Relaxed surfaces of BiLu2ScB4O12 (P1)

Miller indices refer to the conventional cell with roughly a = 6.4 Å, b = 6.4 Å, c = 6.4 Å, alpha = 103.1°, beta = 103.1°, gamma = 103.1°. A slab's termination, or an adsorbate's site, needn't be the most stable one. Unless it was free, the lattice is the bulk crystal's, which may come from another functional.

A (100) slab (8 B, 2 Bi, 4 Lu, 24 O and 2 Sc atoms), relaxed in r2SCAN with the first 19 atoms held:
40
Lattice="6.3395 0 0 1.4394 6.2192 0 0 0 26.0256" pbc="T T F"
O 6.359 4.833 10.865
O 0.77 0.516 11.066
B 1.76 1.443 11.093
Bi 4.833 1.713 11.304
O 4.249 3.869 11.363
Lu 2.157 4.614 11.353
B 5.218 4.847 11.611
O 1.684 2.505 11.959
O 4.967 5.84 12.492
O 1.795 4.684 13.534
O 5.63 2.804 13.732
Sc 1.305 2.648 14.041
O 1.194 0.558 14.339
O 3.406 2.101 14.266
B 1.646 5.813 14.313
B 4.463 2.963 14.411
Lu 4.745 6.128 14.589
O 6.869 5.968 15.088
O 4.265 4.061 15.263
O 3.286 2.787 7.668
O 0.814 1.102 7.898
Sc 2.766 0.948 8.223
O 4.181 4.944 8.247
O 4.899 0.308 8.311
B 3.168 3.976 8.305
B 5.947 1.199 8.475
Lu 6.246 4.381 8.779
O 2.043 4.243 9.097
O 5.693 2.304 9.335
O 2.861 1.335 10.234
O 1.401 3.06 16.071
O 3.403 0.273 16.763
B 6.717 3.335 17.046
Lu 5.545 0.329 17.199
O 5.647 2.508 17.169
Bi 3.17 3.777 17.32
B 2.432 0.807 17.602
O 1.254 0.131 17.695
O 7.016 4.437 17.792
O 2.729 1.938 18.307

A (100) slab (8 B, 2 Bi, 4 Lu, 24 O and 2 Sc atoms), relaxed in r2SCAN with the first 19 atoms held:
40
Lattice="6.3395 0 0 1.4394 6.2192 0 0 0 26.1942" pbc="T T F"
O 1.795 4.684 10.931
O 5.63 2.804 11.129
Sc 1.305 2.648 11.439
O 1.194 0.558 11.737
O 3.406 2.101 11.664
B 1.646 5.813 11.711
B 4.463 2.963 11.808
Lu 4.745 6.128 11.986
O 6.869 5.968 12.486
O 4.265 4.061 12.661
O 1.372 3.143 13.534
O 3.433 0.398 14.177
O 5.623 2.3 14.377
B 6.612 3.226 14.405
Bi 3.346 3.497 14.615
Lu 5.57 0.179 14.664
O 2.762 5.652 14.674
B 2.292 0.412 14.922
O 6.536 4.288 15.271
O 3.102 2.299 8.09
O 6.717 5.056 8.243
O 1.544 0.373 8.351
B 1.986 1.61 8.588
Lu 2.37 4.569 8.804
Bi 5.113 2.02 8.965
B 5.652 5.216 9.046
O 4.609 4.278 9.132
O 1.26 2.497 9.408
O 4.112 0.116 9.891
O 2.027 1.438 15.758
O 5.144 0.226 16.855
O 4.085 4.344 16.864
Sc 6.139 4.354 17.235
O 1.832 3.905 17.611
B 2.963 4.725 17.643
B 5 1.391 17.66
O 6.055 2.315 17.678
Lu 1.865 1.636 17.854
O 2.975 5.861 18.346
O 3.886 1.607 18.357

A (010) slab (8 B, 2 Bi, 4 Lu, 24 O and 2 Sc atoms), relaxed in r2SCAN with the first 19 atoms held:
40
Lattice="6.3395 0 0 -1.4869 6.1766 0 0 0 26.2431" pbc="T T F"
O 0.244 5.169 11.023
O 5.678 0.775 11.249
B 4.511 1.472 11.293
Sc 1.352 1.027 11.487
O 1.42 3.175 11.618
Bi 3.394 4.313 11.592
B 0.32 4.033 11.79
O 3.454 1.084 12.076
O -0.669 3.74 12.669
O 1.242 0.709 13.574
O 2.088 4.846 13.938
Lu 3.353 0.76 14.268
O 3.48 2.998 14.432
B 0.254 0.405 14.49
O 5.477 1.192 14.565
B 2.339 3.716 14.634
Lu -0.722 3.402 14.782
O -1.084 5.51 15.346
O 1.37 3.196 15.499
O 2.749 2.575 7.708
O 4.844 0.456 8.038
Lu 4.73 2.532 8.387
O 4.917 4.825 8.445
B 1.703 2.26 8.488
O 0.558 3.053 8.48
B 3.739 5.505 8.65
Lu 0.689 5.22 8.926
O 1.739 1.142 9.353
O 2.8 4.927 9.552
O 4.326 2.601 10.485
O 2.883 0.771 16.435
O 5.096 3.373 16.922
O 2.595 5.02 17.342
Sc 4.724 5.458 17.342
B 1.441 5.807 17.298
Bi 1.954 2.558 17.61
O 5.904 1.26 17.706
B 4.946 2.251 17.735
O 0.307 5.525 17.983
O 3.843 2.219 18.545

A (001) slab (8 B, 2 Bi, 4 Lu, 24 O and 2 Sc atoms), relaxed in r2SCAN with the first 19 atoms held:
40
Lattice="6.3531 0 0 -1.4091 6.2261 0 0 0 26.1522" pbc="T T F"
O 0.246 5.153 10.881
O 5.632 0.838 10.998
B 4.474 1.51 11.181
Lu 1.363 1.073 11.356
Bi 3.399 4.486 11.406
O 1.523 3.285 11.555
B 0.375 4.077 11.722
O 3.509 1.041 12.023
O -0.575 3.751 12.638
O 1.286 0.725 13.514
O 2.309 4.908 13.709
Lu 3.402 0.742 14.203
B 0.26 0.389 14.354
O 3.485 2.977 14.398
B 2.363 3.766 14.438
O 5.536 1.239 14.503
Sc 5.551 3.389 14.637
O -1.085 5.438 15.072
O 1.271 3.348 15.218
O 2.816 2.603 7.639
O 5.063 0.511 7.88
Lu 4.787 2.527 8.332
B 1.758 2.231 8.367
O 0.638 3.081 8.486
O 4.951 4.808 8.48
B 3.797 5.589 8.529
Sc 0.616 5.159 8.897
O 1.76 1.008 9.095
O 2.72 5.1 9.343
O 4.208 2.644 10.411
O 2.628 0.942 16.302
O 5.499 3.303 16.671
O 2.23 5.102 16.994
B 1.168 6.007 17.107
Lu 4.481 5.36 17.23
Bi 1.664 2.818 17.317
B 4.817 2.402 17.504
O 5.295 1.171 17.718
O 0.1 5.78 17.893
O 3.714 3.074 18.052
